Relaxed structures: Cmcm NiB(010) on P63mc MoN(10-10)

4 cells of NiB(010) on 1 of MoN(10-10), with [100] along [0001]; the film is strained by −3.1% and −3.1% in the plane and +3.0% along its normal. The learned potential PET-MAD placed the film on the substrate, for up to three pairs of terminations. DFT then relaxed up to 6 Å on each side of the interface, with the rest of the substrate held and the rest of the film rigid, and the same atoms of each slab alone.

The interface (24 B, 24 Mo, 24 N and 24 Ni atoms), relaxed in r2SCAN+rVV10:
96
Lattice="5.6371 0 0 0 5.7333 0 0 0 38.4" pbc="T T F"
N 4.26 2.861 6.808
N 4.222 5.728 6.796
Mo 5.546 1.385 7.548
Mo 5.545 4.346 7.547
Mo 2.896 1.468 7.561
Mo 2.896 4.26 7.56
N 1.39 2.864 8.025
N 1.437 5.729 8.029
N 4.235 1.429 9.111
N 4.244 4.292 9.11
Mo 0.046 0.001 9.842
Mo 2.782 2.87 9.808
Mo 2.799 5.723 9.845
Mo 0.021 2.856 9.924
N 1.449 1.425 10.715
N 1.438 4.301 10.715
N 4.111 2.866 11.537
N 4.286 5.732 11.525
Mo 0.01 1.549 12.32
Mo 0.01 4.184 12.32
Mo 2.828 1.318 12.453
Mo 2.828 4.416 12.453
N 1.278 0 13.214
N 1.456 2.867 13.216
N 4.275 1.435 14.042
N 4.275 4.299 14.042
Mo 2.828 0 14.735
Mo 2.793 2.867 14.869
Mo 5.612 2.867 14.869
Mo 0.01 0 15.003
N 1.46 1.434 15.678
N 1.459 4.301 15.675
N 4.115 0.008 16.526
N 4.27 2.873 16.535
Mo 0.013 1.329 17.233
Mo 0.005 4.411 17.241
Mo 2.829 1.546 17.43
Mo 2.824 4.207 17.44
N 1.508 0.009 18.004
N 1.321 2.869 18.012
N 4.19 1.435 19.077
N 4.238 4.309 19.057
Mo 2.498 2.954 19.735
Mo 2.548 5.663 19.762
Mo 5.183 0.03 20.286
N 1.088 1.442 20.264
Mo 5.172 2.852 20.311
N 1.022 4.306 20.273
Ni 1.089 1.427 22.147
Ni 3.719 1.419 22.089
Ni 3.733 4.303 22.083
Ni 1.081 4.299 22.154
B 5.181 0.001 22.622
B 5.172 2.857 22.61
B 2.438 2.864 22.777
B 2.436 5.726 22.779
B 5.215 1.431 23.69
B 5.215 4.294 23.687
B 2.414 1.429 23.771
B 2.416 4.295 23.771
Ni 0.963 2.863 24.326
Ni 3.849 2.864 24.339
Ni 0.963 5.728 24.325
Ni 3.85 5.726 24.34
Ni 2.408 1.428 25.869
Ni 5.228 1.429 25.869
Ni 2.407 4.296 25.871
Ni 5.229 4.296 25.871
B 0.995 2.862 26.456
B 3.821 2.862 26.463
B 0.995 5.729 26.457
B 3.821 5.729 26.464
B 0.999 1.429 27.493
B 3.818 1.429 27.493
B 0.999 4.296 27.493
B 3.818 4.296 27.493
Ni 2.407 2.863 28.073
Ni 5.226 2.863 28.073
Ni 2.407 5.729 28.073
Ni 5.226 5.729 28.073
Ni 0.998 1.429 29.593
Ni 3.817 1.429 29.593
Ni 0.998 4.296 29.593
Ni 3.817 4.296 29.593
B 2.409 2.863 30.215
B 5.228 2.863 30.215
B 2.409 5.73 30.215
B 5.228 5.73 30.215
B 2.409 1.43 31.276
B 5.228 1.43 31.276
B 2.409 4.297 31.276
B 5.228 4.297 31.276
Ni 1.001 2.864 31.724
Ni 3.819 2.864 31.724
Ni 1.001 5.731 31.724
Ni 3.819 5.731 31.724

The strained slab of Cmcm NiB(010) alone (24 B and 24 Ni atoms), relaxed in r2SCAN+rVV10:
48
Lattice="5.6371 0 0 0 5.7333 0 0 0 23.04" pbc="T T F"
Ni 1.054 1.428 6.754
Ni 3.872 1.428 6.754
Ni 1.054 4.294 6.754
Ni 3.872 4.294 6.754
B 2.463 2.861 7.191
B 5.281 2.861 7.191
B 2.463 5.728 7.191
B 5.281 5.728 7.191
B 2.463 1.427 8.26
B 5.281 1.427 8.26
B 2.463 4.294 8.26
B 5.281 4.294 8.26
Ni 1.054 2.861 8.899
Ni 3.872 2.861 8.899
Ni 1.054 5.727 8.899
Ni 3.872 5.727 8.899
Ni 2.463 1.427 10.411
Ni 5.282 1.427 10.411
Ni 2.463 4.294 10.411
Ni 5.282 4.294 10.411
B 1.054 2.86 10.997
B 3.872 2.86 10.997
B 1.054 5.727 10.997
B 3.872 5.727 10.997
B 1.054 1.427 12.034
B 3.873 1.427 12.034
B 1.054 4.294 12.034
B 3.873 4.294 12.034
Ni 2.462 2.861 12.614
Ni 5.28 2.861 12.614
Ni 2.462 5.728 12.614
Ni 5.28 5.728 12.614
Ni 1.053 1.427 14.134
Ni 3.872 1.427 14.134
Ni 1.053 4.294 14.134
Ni 3.872 4.294 14.134
B 2.464 2.861 14.756
B 5.282 2.861 14.756
B 2.464 5.728 14.756
B 5.282 5.728 14.756
B 2.464 1.428 15.817
B 5.283 1.428 15.817
B 2.464 4.295 15.817
B 5.283 4.295 15.817
Ni 1.056 2.862 16.265
Ni 3.874 2.862 16.265
Ni 1.056 5.729 16.265
Ni 3.874 5.729 16.265

The interface (24 B, 24 Mo, 24 N and 24 Ni atoms), relaxed in r2SCAN+rVV10:
96
Lattice="5.6371 0 0 0 5.7333 0 0 0 38.4" pbc="T T F"
N 4.214 1.425 6.793
N 4.211 4.296 6.794
Mo 5.54 2.867 7.529
Mo 2.943 5.731 7.496
Mo 2.887 2.859 7.579
Mo 5.578 5.729 7.58
N 1.404 1.426 8.01
N 1.407 4.297 8.007
N 4.276 2.859 9.11
N 4.151 5.726 9.097
Mo 0.027 1.347 9.832
Mo 0.027 4.372 9.83
Mo 2.785 1.515 9.891
Mo 2.787 4.21 9.893
N 1.301 2.862 10.703
N 1.45 5.728 10.704
N 4.258 1.433 11.52
N 4.256 4.3 11.52
Mo 2.828 2.867 12.242
Mo 2.793 0 12.376
Mo 5.612 0 12.376
Mo 0.01 2.867 12.509
N 1.456 1.432 13.202
N 1.456 4.301 13.202
N 4.275 0 14.029
N 4.097 2.867 14.031
Mo 0.01 1.549 14.791
Mo 0.01 4.184 14.791
Mo 2.828 1.318 14.925
Mo 2.828 4.416 14.925
N 1.282 0 15.667
N 1.434 2.862 15.669
N 4.302 1.422 16.515
N 4.239 4.309 16.521
Mo 2.808 0.06 17.212
Mo 2.811 2.795 17.224
Mo 5.621 2.921 17.381
Mo 0.001 5.682 17.474
N 1.358 1.445 17.997
N 1.453 4.283 18.003
N 4.193 0.003 19.058
N 4.263 2.861 19.052
Mo 0.262 1.329 19.731
Mo 0.286 4.402 19.731
N 1.785 0.001 20.267
Mo 3.259 1.475 20.295
N 1.699 2.866 20.264
Mo 3.264 4.259 20.301
Ni 1.714 2.856 22.145
Ni 4.733 2.854 22.088
Ni 4.707 5.727 22.077
Ni 1.72 5.727 22.15
B 3.263 1.432 22.61
B 3.267 4.284 22.603
B 0.368 1.421 22.78
B 0.368 4.294 22.777
B 3.227 2.859 23.686
B 3.224 5.723 23.679
B 0.391 2.858 23.77
B 0.388 5.723 23.769
Ni 1.841 1.423 24.322
Ni 4.588 1.421 24.334
Ni 1.842 4.292 24.322
Ni 4.589 4.294 24.334
Ni 0.394 2.857 25.865
Ni 3.212 2.857 25.865
Ni 0.395 5.724 25.867
Ni 3.211 5.724 25.866
B 1.807 1.424 26.452
B 4.617 1.424 26.459
B 1.807 4.29 26.452
B 4.618 4.291 26.459
B 1.804 2.857 27.489
B 4.622 2.857 27.489
B 1.804 5.724 27.489
B 4.622 5.724 27.489
Ni 0.393 1.424 28.068
Ni 3.212 1.424 28.068
Ni 0.393 4.291 28.068
Ni 3.212 4.291 28.068
Ni 1.803 2.858 29.589
Ni 4.621 2.858 29.589
Ni 1.803 5.724 29.589
Ni 4.621 5.724 29.589
B 0.395 1.425 30.21
B 3.213 1.425 30.21
B 0.395 4.292 30.21
B 3.213 4.292 30.21
B 0.395 2.858 31.271
B 3.214 2.858 31.271
B 0.395 5.725 31.271
B 3.214 5.725 31.271
Ni 1.805 1.426 31.719
Ni 4.624 1.426 31.719
Ni 1.805 4.293 31.719
Ni 4.624 4.293 31.719
